Relaxed point defects in Cd4Se3S (Pmn21)

Each is one defect in a periodic cell, named by the atoms that it adds and removes. Nearby atoms may have rearranged, and its site needn't be the most stable one. Unless it was free, the lattice is the bulk crystal's, which may come from another functional.

One Se vacancy (Cd32S8Se23), relaxed in r2SCAN+rVV10:
63
Lattice="8.5442 7.3994 -6.9657 17.0884 0 -13.9314 -17.0884 -14.7988 0" pbc="T T T"
Se 19.161 2.36 -20.164
Se 10.636 -5.025 -19.839
Cd 19.274 2.389 -17.512
Cd 12.756 -1.302 -17.39
Cd 21.386 6.184 -17.442
Cd 10.302 -5.426 -17.124
Se 10.624 -2.726 -16.622
Se 17.103 1.178 -16.599
Se 19.268 4.867 -16.554
Cd 8.74 -6.377 -14.643
Cd 12.806 1.219 -14.123
Cd 0.083 -13.709 -13.976
Cd 4.312 -6.163 -13.998
Cd 10.626 -2.507 -13.983
Cd 15.014 4.933 -13.993
Cd 2.091 -9.963 -13.88
Cd 6.482 -2.548 -13.878
Se 6.629 -5.12 -13.308
S 0.012 -8.683 -13.131
Se 4.261 -8.656 -13.086
Se 2.153 -4.93 -13.112
S 8.563 -1.292 -13.098
Se 12.802 -1.242 -13.132
Se 10.692 2.434 -13.078
Se 14.978 2.406 -13.146
Cd -2.652 -12.142 -10.634
Cd 0.064 -8.699 -10.588
Cd 6.375 -5.096 -10.633
Cd 2.17 -4.943 -10.456
Cd 8.58 -1.315 -10.549
Cd -4.27 -8.485 -10.41
Cd 4.32 -1.188 -10.435
Cd 10.625 2.439 -10.412
S 4.261 -6.227 -9.704
Se 6.425 -2.595 -9.681
S -4.361 -13.603 -9.603
Se -2.125 -9.846 -9.591
Se 0.014 -6.233 -9.603
Se 2.13 -2.428 -9.621
Se 8.454 1.168 -9.621
Se 10.672 4.965 -9.584
Cd 4.323 1.251 -7.064
Cd -8.526 -13.666 -6.966
Cd -4.313 -6.138 -7.022
Cd 2.12 -2.464 -6.976
Cd -2.063 -2.42 -7.004
Cd -6.502 -9.784 -6.899
Cd -0.006 -6.28 -6.942
Cd 6.545 5.01 -6.891
S 0.039 -1.181 -6.26
Se -4.231 -8.641 -6.135
Se -2.132 -4.923 -6.132
Se 4.313 -1.231 -6.103
Se 6.451 2.479 -6.095
S -8.518 -8.579 -5.903
Cd 0.01 -1.25 -3.717
Cd -2.291 -4.941 -3.476
Cd -10.661 -12.25 -3.435
Cd -8.379 -8.07 -3.291
Se -10.518 -9.679 -2.685
S -12.781 -13.475 -2.624
S -4.341 -6.193 -2.639
Se -2.096 -2.446 -2.605
